Relaxed structures from a DFT study of Rh(C2H4)2 adsorbed on Rh(111)

They can include metastable forms and reference structures, such as a clean host or a free molecule. Learned potentials proposed many of the starting structures, and made any amorphous part.

A slab (C4H8Rh65), relaxed in rev-vdW-DF2 with the first 32 atoms held:
77
Lattice="10.7803 0 0 -5.3901 9.336 0 0 0 25" pbc="T T F"
Rh 0 1.556 6
Rh 2.695 1.556 6
Rh 5.39 1.556 6
Rh 8.085 1.556 6
Rh -1.347 3.89 6
Rh 1.347 3.89 6
Rh 4.043 3.89 6
Rh 6.738 3.89 6
Rh -2.695 6.224 6
Rh 0 6.224 6
Rh 2.695 6.224 6
Rh 5.39 6.224 6
Rh -4.043 8.558 6
Rh -1.348 8.558 6
Rh 1.348 8.558 6
Rh 4.043 8.558 6
Rh 1.347 0.778 8.2
Rh 4.043 0.778 8.2
Rh 6.738 0.778 8.2
Rh 9.433 0.778 8.2
Rh 0 3.112 8.2
Rh 2.695 3.112 8.2
Rh 5.39 3.112 8.2
Rh 8.085 3.112 8.2
Rh -1.347 5.446 8.2
Rh 1.347 5.446 8.2
Rh 4.043 5.446 8.2
Rh 6.738 5.446 8.2
Rh -2.695 7.78 8.2
Rh 0 7.78 8.2
Rh 2.695 7.78 8.2
Rh 5.39 7.78 8.2
Rh -0.006 0.01 10.371
Rh 2.683 0.01 10.363
Rh 5.381 0.003 10.363
Rh 8.079 0.004 10.36
Rh -1.346 2.341 10.361
Rh 4.029 2.339 10.366
Rh 6.732 2.335 10.36
Rh 1.345 2.359 10.391
Rh 0.013 4.665 10.387
Rh 2.681 4.667 10.373
Rh 5.371 4.664 10.374
Rh 8.082 4.67 10.367
Rh -1.353 6.999 10.364
Rh 1.335 6.997 10.358
Rh 4.028 6.995 10.376
Rh 6.719 6.997 10.373
Rh 2.701 1.538 12.53
Rh 5.391 1.542 12.531
Rh -0.004 1.558 12.529
Rh 8.08 1.563 12.526
Rh 4.089 3.832 12.541
Rh -1.366 3.905 12.524
Rh 6.747 3.891 12.525
Rh -2.712 6.23 12.532
Rh -0.021 6.25 12.531
Rh 2.655 6.318 12.533
Rh -4.052 8.554 12.528
Rh -1.364 8.56 12.531
Rh 1.333 8.579 12.527
Rh 4.034 8.578 12.533
Rh 5.36 6.223 12.567
Rh 1.346 3.899 12.741
Rh 3.206 4.865 14.559
H 0.598 2.433 14.758
C 0.808 3.52 14.806
H -0.116 4.109 14.908
H 5.708 6.015 14.924
C 4.768 6.019 15.5
H 4.378 7.015 15.725
C 1.854 3.873 15.765
H 2.387 3.034 16.233
H 5.083 4.021 16.294
C 4.446 4.911 16.306
H 1.582 4.653 16.494
H 3.838 5.041 17.204

A slab (C4H8Rh65), relaxed in rev-vdW-DF2 with the first 32 atoms held:
77
Lattice="10.7803 0 0 -5.3901 9.336 0 0 0 25" pbc="T T F"
Rh 0 1.556 6
Rh 2.695 1.556 6
Rh 5.39 1.556 6
Rh 8.085 1.556 6
Rh -1.347 3.89 6
Rh 1.347 3.89 6
Rh 4.043 3.89 6
Rh 6.738 3.89 6
Rh -2.695 6.224 6
Rh 0 6.224 6
Rh 2.695 6.224 6
Rh 5.39 6.224 6
Rh -4.043 8.558 6
Rh -1.348 8.558 6
Rh 1.348 8.558 6
Rh 4.043 8.558 6
Rh 1.347 0.778 8.2
Rh 4.043 0.778 8.2
Rh 6.738 0.778 8.2
Rh 9.433 0.778 8.2
Rh 0 3.112 8.2
Rh 2.695 3.112 8.2
Rh 5.39 3.112 8.2
Rh 8.085 3.112 8.2
Rh -1.347 5.446 8.2
Rh 1.347 5.446 8.2
Rh 4.043 5.446 8.2
Rh 6.738 5.446 8.2
Rh -2.695 7.78 8.2
Rh 0 7.78 8.2
Rh 2.695 7.78 8.2
Rh 5.39 7.78 8.2
Rh 0.005 0.002 10.378
Rh 2.695 0.005 10.367
Rh 5.382 0.008 10.371
Rh 8.08 0.003 10.371
Rh 1.338 2.334 10.357
Rh 4.042 2.33 10.374
Rh 6.729 2.336 10.372
Rh 9.429 2.333 10.368
Rh -0.008 4.67 10.368
Rh 2.69 4.669 10.366
Rh 5.383 4.672 10.368
Rh 8.077 4.675 10.372
Rh -4.044 7.014 10.381
Rh -1.357 7 10.353
Rh 1.341 7.006 10.366
Rh 4.038 7.006 10.367
Rh -0.021 1.566 12.531
Rh 2.675 1.605 12.545
Rh 8.071 1.56 12.538
Rh -1.36 3.893 12.536
Rh 1.337 3.897 12.531
Rh 4.034 3.898 12.538
Rh 6.727 3.889 12.536
Rh -2.702 6.22 12.536
Rh -0.007 6.223 12.53
Rh 2.69 6.227 12.532
Rh 5.382 6.229 12.535
Rh -1.316 8.533 12.543
Rh 1.344 8.562 12.538
Rh 4.034 8.561 12.535
Rh 5.37 1.55 12.56
Rh -4.058 8.561 12.578
Rh 2.863 0.114 14.617
H -2.044 6.765 15.015
H 0.335 0.9 15.281
H 2.153 2.626 15.334
C -2.478 7.53 15.67
C 1.226 0.75 15.9
C 2.239 1.717 15.937
H -3.473 7.297 16.053
H -0.566 8.441 16.134
C -1.646 8.457 16.311
H 1.104 0.036 16.718
H 2.929 1.776 16.782
H -1.962 8.935 17.242

A slab (C4H8Rh65), relaxed in rev-vdW-DF2 with the first 32 atoms held:
77
Lattice="10.7803 0 0 -5.3901 9.336 0 0 0 25" pbc="T T F"
Rh 0 1.556 6
Rh 2.695 1.556 6
Rh 5.39 1.556 6
Rh 8.085 1.556 6
Rh -1.347 3.89 6
Rh 1.347 3.89 6
Rh 4.043 3.89 6
Rh 6.738 3.89 6
Rh -2.695 6.224 6
Rh 0 6.224 6
Rh 2.695 6.224 6
Rh 5.39 6.224 6
Rh -4.043 8.558 6
Rh -1.348 8.558 6
Rh 1.348 8.558 6
Rh 4.043 8.558 6
Rh 1.347 0.778 8.2
Rh 4.043 0.778 8.2
Rh 6.738 0.778 8.2
Rh 9.433 0.778 8.2
Rh 0 3.112 8.2
Rh 2.695 3.112 8.2
Rh 5.39 3.112 8.2
Rh 8.085 3.112 8.2
Rh -1.347 5.446 8.2
Rh 1.347 5.446 8.2
Rh 4.043 5.446 8.2
Rh 6.738 5.446 8.2
Rh -2.695 7.78 8.2
Rh 0 7.78 8.2
Rh 2.695 7.78 8.2
Rh 5.39 7.78 8.2
Rh 0.003 -0.001 10.364
Rh 2.692 0 10.362
Rh 8.084 0.003 10.36
Rh -1.352 2.343 10.366
Rh 1.344 2.339 10.363
Rh 4.041 2.344 10.368
Rh 6.735 2.339 10.36
Rh -2.7 4.684 10.392
Rh -0.006 4.673 10.362
Rh 2.699 4.668 10.367
Rh 5.392 4.674 10.361
Rh -1.363 6.998 10.377
Rh 1.343 7.003 10.364
Rh 4.048 7.002 10.374
Rh 6.738 6.997 10.391
Rh -0.01 9.335 10.368
Rh 0.001 1.565 12.531
Rh 2.697 1.571 12.527
Rh 5.395 1.563 12.53
Rh 8.082 1.551 12.528
Rh 6.782 3.841 12.543
Rh -1.327 3.888 12.537
Rh 1.354 3.894 12.529
Rh 4.051 3.896 12.547
Rh 0.011 6.22 12.523
Rh 2.688 6.235 12.527
Rh -4.046 8.596 12.531
Rh -1.351 8.567 12.526
Rh 1.343 8.563 12.527
Rh 4.026 8.58 12.531
Rh 5.357 6.291 12.552
Rh -2.712 6.216 12.756
Rh 6.237 5.332 14.598
H -1.892 7.751 14.721
C -2.131 6.668 14.787
H -1.218 6.067 14.914
H 3.962 3.884 15.049
C 4.834 4.111 15.678
C -3.193 6.363 15.748
H 5.373 3.23 16.04
H 4.172 6.118 16.16
H -3.728 7.227 16.168
C 4.933 5.351 16.325
H -2.933 5.619 16.519
H 5.522 5.457 17.239

A slab (C4H8Rh65), relaxed in rev-vdW-DF2 with the first 32 atoms held:
77
Lattice="10.7803 0 0 -5.3901 9.336 0 0 0 25" pbc="T T F"
Rh 0 1.556 6
Rh 2.695 1.556 6
Rh 5.39 1.556 6
Rh 8.085 1.556 6
Rh -1.347 3.89 6
Rh 1.347 3.89 6
Rh 4.043 3.89 6
Rh 6.738 3.89 6
Rh -2.695 6.224 6
Rh 0 6.224 6
Rh 2.695 6.224 6
Rh 5.39 6.224 6
Rh -4.043 8.558 6
Rh -1.348 8.558 6
Rh 1.348 8.558 6
Rh 4.043 8.558 6
Rh 1.347 0.778 8.2
Rh 4.043 0.778 8.2
Rh 6.738 0.778 8.2
Rh 9.433 0.778 8.2
Rh 0 3.112 8.2
Rh 2.695 3.112 8.2
Rh 5.39 3.112 8.2
Rh 8.085 3.112 8.2
Rh -1.347 5.446 8.2
Rh 1.347 5.446 8.2
Rh 4.043 5.446 8.2
Rh 6.738 5.446 8.2
Rh -2.695 7.78 8.2
Rh 0 7.78 8.2
Rh 2.695 7.78 8.2
Rh 5.39 7.78 8.2
Rh 2.69 0.002 10.366
Rh 5.388 0.015 10.38
Rh 8.077 0.014 10.373
Rh 10.774 0.003 10.366
Rh 1.343 2.334 10.37
Rh 4.045 2.336 10.376
Rh 6.734 2.347 10.365
Rh 9.423 2.338 10.371
Rh -0.009 4.666 10.368
Rh 2.695 4.665 10.367
Rh 5.384 4.667 10.368
Rh 8.081 4.667 10.373
Rh -1.353 7.004 10.365
Rh 1.341 7.008 10.364
Rh 4.035 7.004 10.366
Rh 6.732 7.003 10.364
Rh -0.008 1.557 12.535
Rh 2.685 1.554 12.534
Rh -1.349 3.891 12.541
Rh 1.338 3.892 12.535
Rh 4.024 3.894 12.539
Rh -2.705 6.228 12.53
Rh -0.008 6.221 12.533
Rh 2.685 6.223 12.533
Rh 5.38 6.231 12.528
Rh 1.34 8.539 12.523
Rh 4.038 8.549 12.532
Rh -4.05 8.56 12.534
Rh -1.362 8.551 12.532
Rh 5.366 1.543 12.573
Rh 8.103 1.538 12.569
Rh 6.727 3.912 12.56
Rh 6.706 2.321 14.639
H 8.136 0.028 15.116
H 5.757 4.877 15.146
H 0.258 9.159 15.118
H 7.583 4.81 15.391
C 6.616 4.318 15.525
C 6.143 0.522 15.799
C 7.533 0.641 15.792
C 6.44 3.341 16.518
H 8.071 1.057 16.646
H 5.551 0.827 16.663
H 5.436 3.122 16.891
H 7.261 3.08 17.19

A slab (C4H8Rh65), relaxed in rev-vdW-DF2 with the first 32 atoms held:
77
Lattice="10.7803 0 0 -5.3901 9.336 0 0 0 25" pbc="T T F"
Rh 0 1.556 6
Rh 2.695 1.556 6
Rh 5.39 1.556 6
Rh 8.085 1.556 6
Rh -1.347 3.89 6
Rh 1.347 3.89 6
Rh 4.043 3.89 6
Rh 6.738 3.89 6
Rh -2.695 6.224 6
Rh 0 6.224 6
Rh 2.695 6.224 6
Rh 5.39 6.224 6
Rh -4.043 8.558 6
Rh -1.348 8.558 6
Rh 1.348 8.558 6
Rh 4.043 8.558 6
Rh 1.347 0.778 8.2
Rh 4.043 0.778 8.2
Rh 6.738 0.778 8.2
Rh 9.433 0.778 8.2
Rh 0 3.112 8.2
Rh 2.695 3.112 8.2
Rh 5.39 3.112 8.2
Rh 8.085 3.112 8.2
Rh -1.347 5.446 8.2
Rh 1.347 5.446 8.2
Rh 4.043 5.446 8.2
Rh 6.738 5.446 8.2
Rh -2.695 7.78 8.2
Rh 0 7.78 8.2
Rh 2.695 7.78 8.2
Rh 5.39 7.78 8.2
Rh -0.006 0.008 10.359
Rh 2.696 0.006 10.355
Rh 5.39 0.027 10.387
Rh 8.077 0.013 10.368
Rh 1.346 2.337 10.362
Rh 4.059 2.33 10.384
Rh 6.733 2.336 10.372
Rh 9.417 2.344 10.387
Rh -0.027 4.657 10.382
Rh 2.691 4.666 10.365
Rh 5.392 4.66 10.367
Rh 8.079 4.656 10.39
Rh -1.35 7.007 10.362
Rh 1.337 7.009 10.365
Rh 4.039 7.006 10.359
Rh 6.737 6.999 10.36
Rh 0.019 1.549 12.525
Rh 8.127 1.503 12.542
Rh 2.68 1.565 12.518
Rh 1.353 3.895 12.522
Rh 4.024 3.923 12.525
Rh 6.694 3.964 12.542
Rh -0.004 6.239 12.518
Rh 2.689 6.232 12.527
Rh 5.378 6.245 12.526
Rh -2.701 6.256 12.529
Rh 1.36 8.546 12.529
Rh -4.047 8.564 12.524
Rh -1.354 8.558 12.516
Rh 4.045 8.552 12.527
Rh 5.374 1.557 12.741
Rh -1.345 3.896 12.752
Rh 7.413 2.743 14.553
C 4.801 1.251 14.775
C -0.739 4.247 14.766
H 4.704 0.158 14.881
H 3.827 1.752 14.888
H 0.232 3.742 14.892
H -0.635 5.34 14.866
C -1.835 3.666 15.541
C 5.883 1.842 15.564
H 6.493 1.114 16.129
H -1.55 2.786 16.15
H -2.452 4.403 16.088
H 5.589 2.729 16.157
